Relaxed structures: I4/mmm In(110) on I4/mmm Mn3Ga(100)

5 cells of In(110) on 2 of Mn3Ga(100), with [3-3-1] along [001]; the film is strained by +2.0% and −1.7% in the plane and −0.1% along its normal. The learned potential PET-MAD placed the film on the substrate, for up to three pairs of terminations. DFT then relaxed up to 6 Å on each side of the interface, with the rest of the substrate held and the rest of the film rigid, and the same atoms of each slab alone.

The interface (14 Ga, 25 In and 42 Mn atoms), relaxed in r2SCAN+rVV10:
81
Lattice="0 7.2789 0 -7.605 0 0 0 0 38.4" pbc="T T F"
Mn -3.802 0 7.632
Mn 0 0 7.632
Mn -5.704 1.82 7.632
Mn -1.901 1.82 7.632
Ga -3.802 3.639 7.632
Ga 0 3.639 7.632
Mn -5.704 5.459 7.632
Mn -1.901 5.459 7.632
Ga -5.704 0 9.533
Ga -1.901 0 9.533
Mn -3.802 1.82 9.533
Mn 0 1.82 9.533
Mn -5.704 3.639 9.533
Mn -1.901 3.639 9.533
Mn -3.802 5.459 9.533
Mn 0 5.459 9.533
Mn -3.802 0 11.434
Mn 0 0 11.434
Mn -5.704 1.82 11.434
Mn -1.901 1.82 11.434
Ga -3.802 3.639 11.434
Ga 0 3.639 11.434
Mn -5.704 5.459 11.434
Mn -1.901 5.459 11.434
Ga -5.704 0 13.335
Ga -1.901 0 13.335
Mn -3.802 1.82 13.335
Mn 0 1.82 13.335
Mn -5.704 3.639 13.335
Mn -1.901 3.639 13.335
Mn -3.802 5.459 13.335
Mn 0 5.459 13.335
Mn -7.603 0.001 15.22
Mn -3.803 0.005 15.222
Mn -5.7 1.819 15.233
Mn -1.903 1.82 15.231
Ga -7.604 3.643 15.228
Ga -3.803 3.641 15.226
Mn -5.705 5.464 15.231
Mn -1.898 5.463 15.23
Ga -5.708 0.001 17.142
Ga -1.899 0 17.137
Mn -3.803 1.791 17.114
Mn -0.003 1.781 17.108
Mn -5.704 3.65 17.108
Mn -1.9 3.65 17.101
Mn -7.602 5.505 17.123
Mn -3.804 5.496 17.1
Ga -3.793 3.631 18.894
Ga -0.011 3.655 18.904
Mn -5.691 1.884 19.039
Mn -1.916 1.865 19.04
Mn -3.809 7.277 19.024
Mn -0.001 0.013 19.137
Mn -5.689 5.423 19.059
Mn -1.923 5.433 19.054
In -2.265 0.127 21.292
In -5.435 0.159 21.26
In -0.015 2.189 21.305
In -0.028 5.294 21.312
In -4.047 4.656 21.396
In -4.241 2.398 23.368
In -2.275 5.401 23.83
In -6.99 3.822 23.871
In -1.394 1.22 23.989
In -5.739 6.897 24.164
In -3.369 0.449 26.396
In -6.411 1.905 26.396
In -1.848 3.361 26.396
In -4.89 4.817 26.396
In -0.327 6.272 26.396
In -1.089 1.171 28.715
In -4.131 2.626 28.715
In -7.173 4.082 28.715
In -2.61 5.538 28.715
In -5.652 6.994 28.715
In -3.37 0.445 31.056
In -6.412 1.901 31.056
In -1.849 3.357 31.056
In -4.891 4.812 31.056
In -0.329 6.268 31.056

The slab of I4/mmm Mn3Ga(100) alone (14 Ga and 42 Mn atoms), relaxed in r2SCAN+rVV10:
56
Lattice="0 7.2789 0 -7.605 0 0 0 0 25.6" pbc="T T F"
Mn -3.802 0 7.096
Mn 0 0 7.096
Mn -5.704 1.82 7.096
Mn -1.901 1.82 7.096
Ga -3.802 3.639 7.096
Ga 0 3.639 7.096
Mn -5.704 5.459 7.096
Mn -1.901 5.459 7.096
Ga -5.704 0 8.998
Ga -1.901 0 8.998
Mn -3.802 1.82 8.998
Mn 0 1.82 8.998
Mn -5.704 3.639 8.998
Mn -1.901 3.639 8.998
Mn -3.802 5.459 8.998
Mn 0 5.459 8.998
Mn -3.802 0 10.899
Mn 0 0 10.899
Mn -5.704 1.82 10.899
Mn -1.901 1.82 10.899
Ga -3.802 3.639 10.899
Ga 0 3.639 10.899
Mn -5.704 5.459 10.899
Mn -1.901 5.459 10.899
Ga -5.704 0 12.8
Ga -1.901 0 12.8
Mn -3.802 1.82 12.8
Mn 0 1.82 12.8
Mn -5.704 3.639 12.8
Mn -1.901 3.639 12.8
Mn -3.802 5.459 12.8
Mn 0 5.459 12.8
Mn -3.802 0 14.707
Mn 0 0 14.707
Mn -5.704 1.827 14.682
Mn -1.901 1.827 14.682
Ga -3.802 3.639 14.696
Ga 0 3.639 14.696
Mn -5.704 5.452 14.682
Mn -1.901 5.452 14.682
Ga -5.704 0 16.582
Ga -1.901 0 16.582
Mn -3.802 1.82 16.587
Mn 0 1.82 16.587
Mn -5.704 3.639 16.635
Mn -1.901 3.639 16.635
Mn -3.802 5.459 16.587
Mn 0 5.459 16.587
Mn -3.802 0 18.479
Mn 0 0 18.479
Ga -3.803 3.64 18.523
Ga 0 3.64 18.523
Mn -5.704 1.826 18.574
Mn -1.901 1.826 18.574
Mn -5.704 5.453 18.573
Mn -1.901 5.453 18.573

The strained slab of I4/mmm In(110) alone (25 In atoms), relaxed in r2SCAN+rVV10:
25
Lattice="0 7.2789 0 -7.605 0 0 0 0 22.4" pbc="T T F"
In -3.403 0.424 6.351
In -6.445 1.88 6.351
In -1.882 3.336 6.351
In -4.924 4.791 6.351
In -0.361 6.247 6.351
In -1.12 1.152 8.772
In -4.162 2.608 8.772
In -7.204 4.063 8.772
In -2.641 5.519 8.772
In -5.683 6.975 8.772
In -3.401 0.423 11.2
In -6.442 1.878 11.2
In -1.879 3.334 11.2
In -4.921 4.79 11.2
In -0.358 6.246 11.2
In -1.121 1.144 13.519
In -4.163 2.6 13.519
In -7.205 4.056 13.519
In -2.642 5.511 13.519
In -5.684 6.967 13.519
In -3.402 0.418 15.86
In -6.444 1.874 15.86
In -1.881 3.33 15.86
In -4.923 4.786 15.86
In -0.36 6.242 15.86
